Relaxed crystal structures

Ni3(PO4)2 (R-3m), relaxed in r2SCAN+U:
{"group": "R-3m", "cell": {"a": 5.752, "c": 13.087}, "sites": [["Ni", "9e", 0.5, 0, 0], ["P", "6c", 0, 0, 0.1204], ["O", "6c", 0, 0, 0.2427], ["O", "18h", 0.1478, 0.8522, 0.0862]]}

Ni3(PO4)2 (R-3m), relaxed in r2SCANh:
{"group": "R-3m", "cell": {"a": 5.725, "c": 13.054}, "sites": [["Ni", "9e", 0.5, 0, 0], ["P", "6c", 0, 0, 0.1204], ["O", "6c", 0, 0, 0.2425], ["O", "18h", 0.148, 0.852, 0.0859]]}

Ni3(AsO4)2 (R-3m), relaxed in r2SCAN+U:
{"group": "R-3m", "cell": {"a": 5.897, "c": 13.547}, "sites": [["Ni", "9e", 0.5, 0, 0], ["As", "6c", 0, 0, 0.1191], ["O", "6c", 0, 0, 0.2482], ["O", "18h", 0.1588, 0.8412, 0.0832]]}

LiNi3(PO4)2 (P-1), relaxed in r2SCAN+U:
{"group": "P-1", "cell": {"a": 5.94, "b": 5.632, "c": 5.544, "alpha": 60.01, "beta": 62.75, "gamma": 57.44}, "sites": [["Li", "1h", 0.5, 0.5, 0.5], ["Ni", "1e", 0.5, 0.5, 0], ["Ni", "1f", 0.5, 0, 0.5], ["Ni", "1g", 0, 0.5, 0.5], ["P", "2i", 0.1231, 0.1207, 0.1241], ["O", "2i", 0.229, 0.2214, 0.2536], ["O", "2i", 0.2414, 0.769, 0.2449], ["O", "2i", 0.8079, 0.2576, 0.2121], ["O", "2i", 0.2358, 0.2243, 0.7908]]}

Ni3(PO4)2 (P21/c), relaxed in r2SCAN+U:
{"group": "P2_1/n", "cell": {"a": 7.497, "b": 8.047, "c": 5.128, "beta": 92.56}, "sites": [["Ni", "2a", 0, 0, 0], ["Ni", "4e", 0.6069, 0.1428, 0.6092], ["P", "4e", 0.1941, 0.1977, 0.541], ["O", "4e", 0.0543, 0.1474, 0.3249], ["O", "4e", 0.1113, 0.2008, 0.8085], ["O", "4e", 0.2561, 0.3726, 0.455], ["O", "4e", 0.3522, 0.0755, 0.55]]}
